Relaxed surfaces of SrPdO3 (Pnma)

Miller indices refer to the conventional cell with roughly a = 5.6 Å, b = 7.9 Å, c = 5.6 Å. A slab's termination, or an adsorbate's site, needn't be the most stable one. Unless it was free, the lattice is the bulk crystal's, which may come from another functional.

A (051) slab (84 O, 28 Pd and 28 Sr atoms), relaxed in r2SCAN+rVV10 with the first 50 atoms held:
140
Lattice="5.566 0 0 0 28.9629 0 0 0 26.0492" pbc="T T F"
Sr 2.537 3.175 11.116
Sr 0.246 17.656 11.116
O 0.041 3.637 11.246
O 2.742 18.118 11.246
Pd 2.783 11.8 11.507
Pd 0 26.281 11.507
O 2.824 5.481 11.768
O 5.525 19.963 11.768
Sr 5.32 5.943 11.899
Sr 3.029 20.425 11.899
O 1.143 12.814 12.115
O 1.64 27.296 12.115
Pd 2.783 0 12.266
O 1.143 1.182 12.28
O 3.926 13.299 12.252
Pd 0 14.481 12.266
O 1.64 15.664 12.28
O 4.423 27.781 12.252
O 3.926 1.667 12.417
O 4.423 16.149 12.417
Sr 2.537 8.538 12.633
Sr 0.246 23.02 12.633
O 0.041 9 12.764
O 2.742 23.482 12.764
Pd 0 2.682 13.025
Pd 2.783 17.163 13.025
O 2.824 10.845 13.286
O 5.525 25.326 13.286
Sr 5.32 11.307 13.416
Sr 3.029 25.788 13.416
O 1.64 3.696 13.632
O 1.143 18.178 13.632
O 4.423 4.181 13.769
Pd 2.783 5.363 13.783
O 1.143 6.546 13.797
O 3.926 18.662 13.769
Pd 0 19.845 13.783
O 1.64 21.027 13.797
O 3.926 7.031 13.934
O 4.423 21.512 13.934
Sr 2.537 13.902 14.15
Sr 0.246 28.383 14.15
O 0.041 14.363 14.281
O 2.742 28.845 14.281
Pd 0 8.045 14.542
Pd 2.783 22.526 14.542
O 5.525 1.727 14.803
O 2.824 16.208 14.803
Sr 3.029 2.188 14.934
Sr 5.32 16.67 14.934
O 5.565 16.548 6.228
O 4.215 0.429 7.497
O 4.433 26.272 7.565
Pd 5.243 27.881 7.805
O 1.496 28.664 7.795
Pd 0.09 16.894 7.917
Sr 0.192 7.095 8.247
O 2.753 7.35 8.171
Sr 2.527 21.646 8.18
O 5.558 21.896 8.16
Pd 2.709 1.142 8.517
O 5.56 9.517 8.768
O 2.717 24.006 8.78
Sr 5.277 24.233 8.866
Sr 3.005 9.665 8.977
O 1.634 16.844 8.952
O 1.54 5.001 9.068
O 4.221 17.026 9.088
O 1.158 19.552 9.065
O 1.133 2.109 9.188
Pd 2.801 18.437 9.232
O 3.968 2.514 9.307
Pd 5.543 3.756 9.282
O 4.457 5.438 9.373
O 3.864 20.083 9.392
Sr 2.581 26.651 9.408
Sr 0.232 12.312 9.734
O 2.782 12.541 9.651
O 0.21 27.155 9.697
Pd 2.776 6.406 9.893
Pd 5.56 21.005 9.902
O 2.906 0.025 10.212
O 5.562 14.698 10.324
Sr 3 14.984 10.35
Sr 5.353 0.552 10.443
O 1.131 7.456 10.532
O 1.667 21.953 10.529
O 3.907 7.955 10.649
Pd 5.558 9.125 10.735
O 4.451 22.513 10.664
Pd 2.777 23.627 10.727
O 1.122 24.791 10.744
O 1.621 10.322 10.775
O 4.413 10.781 10.907
O 3.921 25.303 10.881
O 1.63 9.064 15.142
O 1.138 23.505 15.168
O 4.404 9.523 15.274
Pd 2.775 10.72 15.314
O 3.905 24.016 15.305
Pd 5.56 25.181 15.322
O 1.124 11.889 15.401
O 1.668 26.295 15.385
O 3.914 12.389 15.517
O 4.45 26.855 15.52
Sr 2.57 19.293 15.606
Sr 0.217 4.861 15.699
O 2.779 5.146 15.725
O 0.123 19.82 15.837
Pd 2.777 27.803 16.147
Pd 5.559 13.439 16.156
Sr 3.015 7.532 16.315
O 5.565 7.303 16.399
O 2.993 21.653 16.352
Sr 5.364 22.156 16.641
O 1.674 14.406 16.676
O 1.185 17.331 16.743
O 1.081 28.724 16.658
Pd 0.018 1.408 16.817
Pd 2.76 16.089 16.767
O 3.916 17.736 16.861
O 3.941 0.292 16.985
O 1.438 2.819 16.961
O 4.323 14.844 16.981
O 4.417 3.001 17.097
Sr 0.222 10.18 17.072
Sr 2.494 24.574 17.183
O 2.777 10.328 17.281
O 5.5 24.802 17.269
Pd 5.492 18.703 17.532
Sr 2.975 12.75 17.802
O 5.536 12.495 17.878
O 2.775 26.912 17.889
Sr 5.31 27.162 17.869
Pd 2.873 2.951 18.132
Pd 2.46 20.927 18.244
O 4.279 20.144 18.254
O 1.65 22.536 18.484
O 1.432 19.416 18.552
O 2.782 3.297 19.821

A (213) slab (84 O, 28 Pd and 28 Sr atoms), relaxed in r2SCAN+rVV10 with the first 51 atoms held:
140
Lattice="11.1449 0 0 2.7695 14.4734 0 0 0 26.0629" pbc="T T F"
O 0.92 2.378 11.147
Sr 4.32 2.587 11.061
Sr 9.646 2.256 11.329
O 6.992 2.859 11.288
Pd 4.165 10.986 11.537
Pd 9.737 10.986 11.537
O 11.345 12.211 11.516
O 8.129 9.76 11.559
Sr 7.058 5.242 11.746
O 9.712 4.64 11.787
O 4.64 5.12 11.927
Sr 1.24 4.911 12.014
O 5.776 12.022 12.198
O 8.581 12.48 12.249
O 2.546 0.38 12.342
O 8.16 0.436 12.297
O 2.967 12.425 12.294
Pd 6.948 13.667 12.296
Pd 12.521 13.667 12.296
O 5.35 0.838 12.393
Sr 9.887 7.949 12.578
O 6.487 7.74 12.664
Sr 4.069 7.618 12.846
O 12.56 8.221 12.804
O 2.998 3.1 13.033
O 10.927 0.649 13.075
Pd 1.39 1.875 13.054
Pd 6.962 1.875 13.054
O 4.135 10.002 13.303
Sr 12.625 10.604 13.262
O 10.207 10.482 13.444
Sr 6.807 10.273 13.53
O 8.574 2.911 13.715
O 5.765 3.313 13.81
O 11.378 3.369 13.766
Pd 4.174 4.556 13.812
Pd 9.746 4.556 13.812
O 2.582 5.798 13.814
O 8.114 5.743 13.859
O 10.918 6.2 13.909
Sr 4.309 13.312 14.094
O 12.054 13.102 14.18
O 6.982 13.583 14.321
Sr 9.636 12.98 14.362
O 8.565 8.462 14.549
O 5.349 6.011 14.591
Pd 1.385 7.237 14.57
Pd 6.957 7.237 14.57
O 6.932 0.891 14.82
Sr 4.278 1.493 14.778
O 1.86 1.371 14.96
O 2.752 0.557 6.757
Pd 4.447 13.615 7.253
O 11.038 10.692 7.502
O 5.504 12.179 7.458
O 13.73 13.549 7.54
O 10.892 13.885 7.925
Pd 4.031 1.217 8.003
Sr 7.029 6.336 8.122
O 3.903 6.356 8.143
O 9.716 6.506 8.16
Pd 10.276 12.177 8.17
Sr 1.333 6.171 8.366
Pd 9.763 0.372 8.549
O 11.373 1.466 8.533
O 12.613 8.583 8.825
Sr 9.774 8.817 8.843
O 7.211 8.857 8.856
O 5.684 1.49 8.971
Sr 4.054 8.682 9.008
O 5.384 4.22 9.105
O 10.951 4.261 9.058
Pd 1.265 2.957 9.289
Pd 6.955 2.972 9.293
O 8.399 1.542 9.425
O 2.774 1.679 9.366
O 8.072 4.639 9.387
Sr 12.81 11.482 9.471
O 9.208 11.596 9.611
Sr 6.672 11.394 9.653
O 4.15 11.716 9.726
O 2.471 4.498 9.887
Pd 4.155 5.618 9.939
Pd 9.73 5.616 9.915
O 5.784 6.852 10.018
O 6.932 13.807 10.348
O 12.973 13.957 10.3
Sr 4.307 14.193 10.304
Sr 9.49 14.227 10.48
O 11.366 6.663 10.597
O 3.049 7.138 10.692
O 8.602 7.136 10.671
Pd 6.97 8.324 10.763
Pd 12.552 8.283 10.777
O 5.377 9.561 10.779
O 10.956 9.572 10.762
O 2.603 9.902 10.901
Sr 9.643 1.124 15.083
O 2.985 8.252 15.303
O 5.748 8.677 15.332
O 11.299 8.666 15.275
Pd 4.152 9.901 15.32
Pd 9.72 9.902 15.341
O 8.058 11.045 15.447
O 2.474 11.002 15.469
O 5.286 11.58 15.532
O 3.7 4.145 15.737
Sr 7.136 4.312 15.673
Sr 1.267 4.081 15.831
O 9.747 4.479 15.799
O 10.887 11.388 16.022
Pd 6.958 12.584 16.184
Pd 12.549 12.565 16.151
O 3.026 13.751 16.209
O 1.335 6.528 16.43
Sr 9.85 6.851 16.367
O 7.287 6.774 16.454
Sr 4.294 6.612 16.631
O 8.691 13.431 16.687
Pd 6.938 0.667 16.856
Pd 1.505 0.853 16.858
O 11.109 2.174 16.861
O 8.08 2.321 16.953
O 5.694 13.954 17.025
O 11.371 14.041 16.964
Sr 12.576 9.425 17.079
Sr 7.082 9.317 17.201
Pd 4.475 3.143 17.294
O 9.613 9.374 17.27
O 2.62 2.36 17.398
O 4.025 9.704 17.38
O 5.253 1.454 17.46
Pd 9.663 3.182 17.624
O 5.491 4.615 17.659
Sr 4.2 12.148 17.734
O 6.917 11.666 17.917
O 4.721 8.672 18.031
O 12.719 11.808 17.959
Sr 9.841 11.88 18.013
O 9.801 4.713 18.486

A (201) slab (60 O, 20 Pd and 20 Sr atoms), relaxed in r2SCAN+rVV10 with the first 36 atoms held:
100
Lattice="7.8843 0 0 0 12.46 0 0 0 27.807" pbc="T T F"
Pd 0 9.967 11.592
Pd 3.942 9.967 11.592
Sr 1.971 3.806 11.833
O 5.913 9.596 11.823
O 4.25 11.949 11.88
O 7.576 11.949 11.88
O 4.25 5.268 12.105
O 7.576 5.268 12.105
Sr 5.913 7.323 12.637
O 5.913 1.651 12.68
Pd 0 1.243 12.837
Pd 3.942 1.243 12.837
O 1.971 0.836 12.995
Sr 1.971 7.623 13.037
O 0.308 9.678 13.57
O 3.634 9.678 13.57
O 0.308 2.997 13.795
O 3.634 2.997 13.795
Sr 5.913 11.14 13.842
O 1.971 5.351 13.851
Pd 0 4.98 14.082
Pd 3.942 4.98 14.082
O 5.913 4.609 14.313
Sr 1.971 11.279 14.322
O 4.25 6.962 14.37
O 7.576 6.962 14.37
O 4.25 0.282 14.595
O 7.576 0.282 14.595
Sr 5.913 2.336 15.127
O 5.913 9.124 15.17
Pd 0 8.716 15.327
Pd 3.942 8.716 15.327
Sr 1.971 2.637 15.527
O 1.971 8.309 15.485
O 0.308 4.691 16.059
O 3.634 4.691 16.059
O 5.913 11.18 7.635
O 1.971 10.909 7.828
Pd 0.022 11.32 8.03
Pd 3.92 11.32 8.03
Sr 1.971 5.299 8.097
O 0.242 7.134 8.53
O 3.701 7.134 8.53
O 1.971 2.889 8.697
Sr 5.913 8.454 8.721
O 0.194 0.591 8.967
O 3.748 0.591 8.967
Pd 0.018 2.575 9.147
Pd 3.924 2.575 9.147
O 5.913 2.2 9.172
O 4.166 4.557 9.248
O 7.66 4.557 9.248
Sr 1.971 8.738 9.353
O 4.216 10.109 9.59
O 7.61 10.109 9.59
Sr 5.913 12.407 10.163
Pd 3.945 6.265 10.295
Pd 7.881 6.265 10.295
O 5.913 6.71 10.293
O 1.971 5.838 10.455
Sr 1.971 0.2 10.561
O 0.303 2.26 11.103
O 3.64 2.26 11.103
Sr 5.913 3.736 11.289
O 0.34 7.995 11.285
O 3.602 7.995 11.285
O 1.971 10.352 11.323
Sr 5.913 6.024 16.312
O 0.344 10.439 16.347
O 3.598 10.439 16.347
O 1.971 0.406 16.46
Pd 0.017 12.452 16.604
Pd 3.925 12.452 16.604
Sr 1.971 6.223 16.799
O 5.913 12.056 16.765
O 4.254 1.953 16.879
O 7.573 1.953 16.879
O 4.315 7.671 16.998
O 7.511 7.671 16.998
O 5.913 4.043 17.687
O 1.971 3.29 17.844
Sr 5.913 9.859 17.771
Pd 0.009 3.689 17.883
Pd 3.933 3.689 17.883
Sr 1.971 10.192 18.277
O 0.161 12.115 18.527
O 3.781 12.115 18.527
O 1.971 7.783 18.736
Sr 5.913 1.166 18.759
O 0.217 5.421 18.866
O 3.725 5.421 18.866
Pd 3.976 7.42 18.892
Pd 7.85 7.42 18.892
Sr 1.971 1.356 19.128
O 5.913 7.026 19.312
O 4.107 9.23 19.369
O 7.72 9.23 19.369
O 4.185 2.793 19.611
O 7.642 2.793 19.611
Sr 5.913 4.658 20.03

A (212) slab (72 O, 24 Pd and 24 Sr atoms), relaxed in r2SCAN+rVV10 with the first 47 atoms held:
120
Lattice="7.877 0 0 -3.9441 16.253 0 0 0 27.2088" pbc="T T F"
O 0 15.989 11.521
O 1.693 1.517 11.788
O 5.554 7.949 11.867
Pd -1.972 15.776 11.939
Pd 1.966 15.776 11.939
O 2.323 7.35 12.012
O -1.693 13.782 12.09
O 3.933 15.562 12.357
Sr 0.206 5.771 12.555
Sr 4.08 5.787 12.617
O 0 11.566 12.626
O 1.63 13.931 12.687
O 2.323 4.123 12.818
Pd -1.972 11.951 12.894
Pd 1.966 11.951 12.894
O 5.554 3.526 12.971
O 2.303 9.971 13.102
Sr -0.206 1.878 13.234
Sr 3.797 1.862 13.172
O 3.933 12.336 13.163
O 0 8.34 13.432
O -2.251 10.12 13.698
O 5.554 0.3 13.777
Pd -1.972 8.126 13.85
Pd 1.966 8.126 13.85
O -1.621 15.953 13.922
O 6.184 6.133 14.001
O 3.933 7.913 14.268
O 0 3.917 14.536
Sr 0.136 14.391 14.527
Sr 4.139 14.375 14.465
O 1.63 6.282 14.597
O -1.621 12.727 14.728
Pd 1.966 4.302 14.805
Pd 5.905 4.302 14.805
O 1.61 12.13 14.882
O 2.303 2.322 15.013
O 3.933 4.687 15.074
Sr -0.147 10.466 15.083
Sr 3.727 10.482 15.145
O 0 0.691 15.342
O 5.626 2.471 15.609
O 1.61 8.903 15.688
Pd 1.966 0.477 15.76
Pd 5.905 0.477 15.76
O -1.621 8.304 15.833
O 2.24 14.736 15.912
O 5.826 0.17 7.916
O 4.039 14.911 8.046
O 6.064 6.252 8.23
O 2.174 12.647 8.185
O -2.483 12.532 8.279
Pd 2.076 14.579 8.258
Pd -1.967 14.327 8.503
O -0.079 14.681 8.503
Sr 4.181 4.731 8.758
Sr -0.013 4.756 8.898
O 3.877 10.361 8.864
O 1.791 2.701 9.044
O 6.072 3.046 9.025
Pd -2.049 10.831 9.072
Pd 1.99 10.954 9.086
Sr -0.112 0.987 9.23
O -1.534 8.964 9.278
Sr 3.961 0.899 9.363
O -0.036 11.278 9.368
O 3.905 7.238 9.476
Pd 5.913 7.153 9.923
O 1.706 9.139 9.922
O -2.2 15.707 9.931
O 2.163 5.168 10.019
Pd 2.016 7.194 10.053
O 2.254 14.795 10.202
O 0.008 6.855 10.342
O 3.937 2.95 10.675
O 5.558 5.303 10.748
Sr 0.23 13.339 10.661
Sr 4.1 13.381 10.732
Pd 1.967 3.31 10.915
O 2.345 11.766 10.906
Pd 5.915 3.338 10.969
O -2.396 11.249 11.036
O 6.234 1.321 11.101
O -0.004 3.717 11.198
Sr -0.2 9.495 11.308
Sr 3.801 9.465 11.263
O 3.934 0.224 16.137
Sr 4.142 6.811 16.383
Sr 0.119 6.89 16.405
O 6.359 5.152 16.55
O 3.939 12.562 16.503
O -2.276 14.893 16.501
Pd -1.963 12.917 16.72
O 1.692 4.293 16.829
Pd 1.957 12.932 16.769
O -1.598 10.964 16.977
O -0.002 13.302 17.003
Sr -0.202 2.721 17.118
Sr 3.823 2.761 17.203
O 3.934 9.466 17.362
O 6.011 0.717 17.71
O 1.803 1.034 17.673
Pd 1.921 9.138 17.68
O 1.753 11.121 17.718
Pd -1.985 9.126 17.795
Sr 3.842 15.292 18.036
O 2.448 7.334 18.152
O 0.022 8.963 18.223
Sr -0.118 15.345 18.176
O 3.875 4.987 18.291
Pd 5.93 5.317 18.447
Pd 1.906 5.503 18.353
O 5.557 7.29 18.387
O 2.106 13.6 18.638
O 5.92 3.454 18.702
O -2.116 13.331 18.685
Sr 3.968 11.562 18.795
O 0.047 5.412 18.893
Sr -0.267 11.533 18.95
O -2.14 10.045 19.486

A (213) slab (84 O, 28 Pd and 28 Sr atoms), relaxed in r2SCAN+rVV10 with the first 50 atoms held:
140
Lattice="11.1449 0 0 2.7695 14.4734 0 0 0 25.8302" pbc="T T F"
Sr 4.069 7.618 11.001
O 12.56 8.221 10.96
O 10.927 0.649 11.23
Pd 1.39 1.875 11.209
Pd 6.962 1.875 11.209
O 2.998 3.1 11.188
Sr 12.625 10.604 11.417
O 4.135 10.002 11.459
O 10.207 10.482 11.599
Sr 6.807 10.273 11.685
O 8.574 2.911 11.87
O 11.378 3.369 11.921
O 5.765 3.313 11.966
Pd 4.174 4.556 11.967
Pd 9.746 4.556 11.967
O 8.114 5.743 12.014
O 2.582 5.798 11.969
O 10.918 6.2 12.065
Sr 4.309 13.312 12.249
O 12.054 13.102 12.335
Sr 9.636 12.98 12.517
O 6.982 13.583 12.476
O 5.349 6.011 12.747
Pd 1.385 7.237 12.725
Pd 6.957 7.237 12.725
O 8.565 8.462 12.704
Sr 4.278 1.493 12.934
O 6.932 0.891 12.975
O 1.86 1.371 13.115
Sr 9.605 1.162 13.202
O 2.997 8.273 13.386
O 5.801 8.731 13.437
O 11.332 8.675 13.482
Pd 4.168 9.918 13.484
Pd 9.741 9.918 13.484
O 2.536 11.105 13.53
O 8.15 11.16 13.485
O 5.34 11.563 13.581
Sr 7.107 4.2 13.766
O 3.707 3.991 13.852
Sr 1.289 3.869 14.034
O 9.78 4.472 13.992
Pd 6.952 12.599 14.242
Pd 12.525 12.599 14.242
O 2.988 13.824 14.221
O 10.917 11.374 14.263
O 1.355 6.253 14.491
Sr 9.846 6.855 14.45
O 7.427 6.733 14.632
Sr 4.028 6.524 14.718
O 9.541 11.775 7.802
Sr 12.484 11.756 7.756
O 4.115 11.899 7.825
O 2.912 4.42 8.045
Sr 6.953 11.565 8.094
O 8.181 6.985 8.28
O 3.167 7.664 8.351
Pd 3.851 5.929 8.483
O 5.679 6.704 8.478
O 11.668 6.701 8.455
O 6.939 14.068 8.463
O 12.701 14.233 8.509
Sr 4.064 14.195 8.64
Pd 9.848 6.245 8.689
Sr 9.59 14.147 8.705
O 10.882 9.467 8.845
O 5.468 9.698 8.765
Pd 6.81 8.273 8.893
Pd 12.605 8.411 8.922
O 2.404 10.144 9.099
Sr 3.986 2.369 9.159
O 1.086 2.331 9.299
O 7.057 2.609 9.35
Sr 9.674 2.165 9.549
O 8.118 9.797 9.568
Pd 4.139 11.015 9.578
Pd 9.723 11.004 9.602
O 11.373 12.194 9.727
O 9.76 4.707 9.874
O 4.593 4.864 10.012
Sr 6.984 5.031 9.968
Sr 1.307 4.768 10.096
O 5.787 12.043 10.262
O 3.039 12.534 10.338
O 8.611 12.54 10.313
Pd 6.964 13.684 10.426
Pd 12.514 13.667 10.448
O 2.591 0.435 10.479
O 8.159 0.423 10.493
O 5.357 0.871 10.513
O 6.558 7.806 10.836
Sr 9.897 8.134 10.829
Pd 1.386 0.813 15.017
Pd 6.942 0.776 15.029
O 8.564 13.553 14.984
O 5.756 14.034 15.041
O 11.376 14.087 14.978
O 10.895 2.002 15.061
O 5.257 1.872 15.171
O 8.105 2.433 15.16
O 9.273 9.151 15.281
Sr 12.673 9.585 15.264
Sr 6.88 9.168 15.546
O 4.088 9.894 15.543
O 2.492 2.348 15.687
Pd 4.186 3.457 15.838
Pd 9.753 3.467 15.858
O 5.86 4.595 15.887
O 6.621 11.531 15.878
O 12.816 12.13 16.108
Sr 4.191 12.324 16.097
O 11.44 4.443 16.367
Pd 1.376 6.176 16.467
Pd 7.041 6.188 16.522
O 5.381 7.359 16.5
O 2.579 7.766 16.524
O 2.949 4.927 16.629
Sr 10.072 12.229 16.555
O 8.45 4.802 16.707
O 10.827 7.169 16.72
O 1.124 0.354 16.914
Sr 9.779 0.19 17.011
Sr 4.295 0.259 16.986
O 7.062 0.48 16.97
Pd 9.687 8.737 17.195
Pd 4.225 8.797 17.243
O 11.249 9.976 17.228
O 8.067 7.632 17.318
Sr 6.984 2.906 17.398
O 9.772 2.588 17.597
O 4.366 2.728 17.638
Sr 1.401 2.815 17.681
O 8.638 10.309 17.728
Pd 6.96 11.421 17.77
O 5.809 9.766 17.872
O 8.194 12.82 18.029
O 5.599 12.666 18.109
Pd 12.58 10.775 18.329
O 2.96 9.775 18.391
O 12.048 12.462 18.647

A (121) slab (48 O, 16 Pd and 16 Sr atoms), relaxed in r2SCAN+rVV10 with the first 32 atoms held:
80
Lattice="7.877 0 0 -0.0111 11.1449 0 0 0 28.3946" pbc="T T F"
O 3.933 1.424 12.336
Sr 0.195 9.851 12.704
Sr 4.069 9.896 12.659
Pd 1.966 1.392 12.804
Pd 5.905 1.392 12.804
O 3.933 6.496 12.837
Pd 1.961 6.964 12.804
Pd 5.899 6.964 12.804
O 7.866 7.433 12.772
Sr 7.73 4.033 12.95
Sr 3.727 4.078 12.905
O 0 1.36 13.272
O 5.626 3.024 13.959
O 1.61 5.356 13.978
O 5.563 8.555 14
O 2.312 10.925 13.981
O 5.554 0.22 14.414
O 2.303 2.59 14.394
O 6.256 5.789 14.417
O 2.24 8.121 14.435
O 7.866 9.785 15.122
Sr 0.136 7.112 15.445
Sr 4.139 7.067 15.49
O 0 3.712 15.623
Pd 1.966 4.181 15.59
Pd 5.905 4.181 15.59
O 3.933 4.649 15.558
Pd 1.961 9.753 15.59
Pd 5.899 9.753 15.59
Sr 3.797 1.249 15.736
Sr 7.671 1.294 15.691
O 3.933 9.721 16.059
O 1.812 7.332 8.468
O 2.49 8.478 8.589
O 5.948 0.318 8.884
O 1.878 2.601 8.904
O 5.897 5.807 8.977
O 0.02 9.568 9.754
Sr 0.02 1.326 9.87
Sr 3.974 1.556 9.858
Pd 2.026 9.701 10.04
Pd 1.901 4.036 10.121
Sr 3.838 6.808 10.087
Sr 7.713 7.086 10.063
Pd 5.907 9.961 10.052
O 3.944 10.285 10.091
Pd 5.874 4.358 10.167
O 3.906 4.176 10.322
O 6.179 2.565 11.146
O 1.713 5.815 11.123
O 5.641 8.142 11.126
O 1.672 0.213 11.2
O 6.477 5.488 11.601
O 2.386 8.481 11.587
O 1.498 2.961 11.665
O 6.199 10.882 11.735
O 1.667 0.263 16.66
O 6.368 8.184 16.729
O 5.48 2.664 16.808
O 1.389 5.657 16.794
O 1.687 8.58 17.249
O 6.194 10.932 17.195
O 2.225 3.003 17.268
O 6.153 5.33 17.272
O 3.96 6.969 18.072
Pd 1.992 6.787 18.228
O 3.922 0.86 18.303
Pd 1.959 1.183 18.342
Sr 0.153 4.059 18.331
Sr 4.028 4.336 18.307
Pd 5.965 7.109 18.273
Pd 5.84 1.443 18.355
Sr 3.892 9.589 18.537
Sr 7.846 9.819 18.524
O 7.846 1.577 18.64
O 1.969 5.338 19.418
O 5.988 8.544 19.491
O 1.918 10.827 19.51
O 5.376 2.667 19.805
O 6.054 3.813 19.927

A (201) slab (60 O, 20 Pd and 20 Sr atoms), relaxed in r2SCAN+rVV10:
100
Lattice="7.8843 0 0 0 12.46 0 0 0 27.8494" pbc="T T F"
O 2.472 10.195 7.155
Sr 1.958 5.273 7.922
Pd 3.458 11.358 8.092
O 3.966 0.689 8.303
O 0.196 7.083 8.344
O 3.719 7.118 8.369
O 0.208 0.72 8.643
O 1.969 2.901 8.617
Sr 5.974 8.424 8.65
Pd 0.023 2.544 9.101
Pd 3.902 2.552 9.051
O 4.175 4.509 9.117
O 7.639 4.524 9.122
Sr 1.873 8.709 9.131
O 5.906 2.174 9.337
O 4.359 10.28 9.383
O 7.622 10.202 9.492
Sr 6.109 12.247 9.791
Pd 7.861 6.239 10.116
Pd 3.932 6.266 10.126
O 1.954 5.857 10.25
O 5.894 6.67 10.186
Sr 1.872 0.194 10.386
O 3.467 2.16 10.935
O 0.339 2.272 11.018
O 0.288 7.963 11.135
O 3.572 8.006 11.073
O 1.98 10.318 11.061
Sr 5.898 3.764 11.228
Pd 7.861 9.912 11.406
Pd 3.946 9.971 11.371
O 4.274 11.982 11.564
Sr 1.969 3.915 11.714
O 5.91 9.564 11.671
O 7.581 11.951 11.691
O 4.159 5.262 11.941
O 7.636 5.255 11.941
O 5.915 1.689 12.547
Sr 5.923 7.31 12.517
Pd 3.97 1.216 12.647
Pd 7.868 1.227 12.71
O 1.973 0.782 12.818
Sr 1.959 7.611 12.859
O 3.627 9.708 13.351
O 0.318 9.682 13.452
O 3.634 2.988 13.619
Sr 5.914 11.144 13.624
O 0.297 2.988 13.664
O 1.964 5.372 13.776
Pd 3.935 4.979 13.922
Pd 7.877 4.981 13.927
O 5.906 4.587 14.074
O 4.24 6.971 14.185
O 7.577 6.972 14.231
Sr 1.972 11.275 14.225
O 4.26 0.277 14.398
O 7.569 0.251 14.498
Sr 5.901 2.349 14.99
O 5.915 9.178 15.031
Pd 3.926 8.733 15.14
Pd 0.027 8.744 15.203
Sr 1.981 2.65 15.332
O 1.973 8.271 15.302
O 0.217 4.698 15.909
O 3.694 4.704 15.909
Sr 5.911 6.044 16.136
O 1.968 0.396 16.179
O 3.639 10.468 16.158
O 0.332 10.437 16.285
Pd 3.919 0.048 16.443
Pd 0.004 12.449 16.478
Sr 1.956 6.196 16.622
O 4.23 1.996 16.714
O 7.514 1.954 16.777
O 4.281 7.687 16.831
O 5.922 12.102 16.788
O 7.409 7.799 16.914
Sr 5.814 9.766 17.463
O 5.896 4.102 17.6
O 1.952 3.29 17.664
Pd 3.919 3.72 17.733
Pd 7.874 3.693 17.724
Sr 2.167 10.173 18.059
O 3.68 12.217 18.358
O 1.964 7.786 18.512
O 0.417 12.14 18.466
Sr 5.815 1.25 18.719
O 3.697 5.435 18.727
O 0.233 5.45 18.732
Pd 3.966 7.416 18.748
Pd 7.845 7.408 18.798
Sr 2.032 1.536 19.199
O 5.911 7.058 19.233
O 4.15 9.24 19.206
O 7.661 2.842 19.481
O 4.138 2.876 19.505
O 0.024 9.27 19.547
Pd 7.4 11.061 19.757
Sr 5.9 4.686 19.927
O 6.414 12.224 20.695
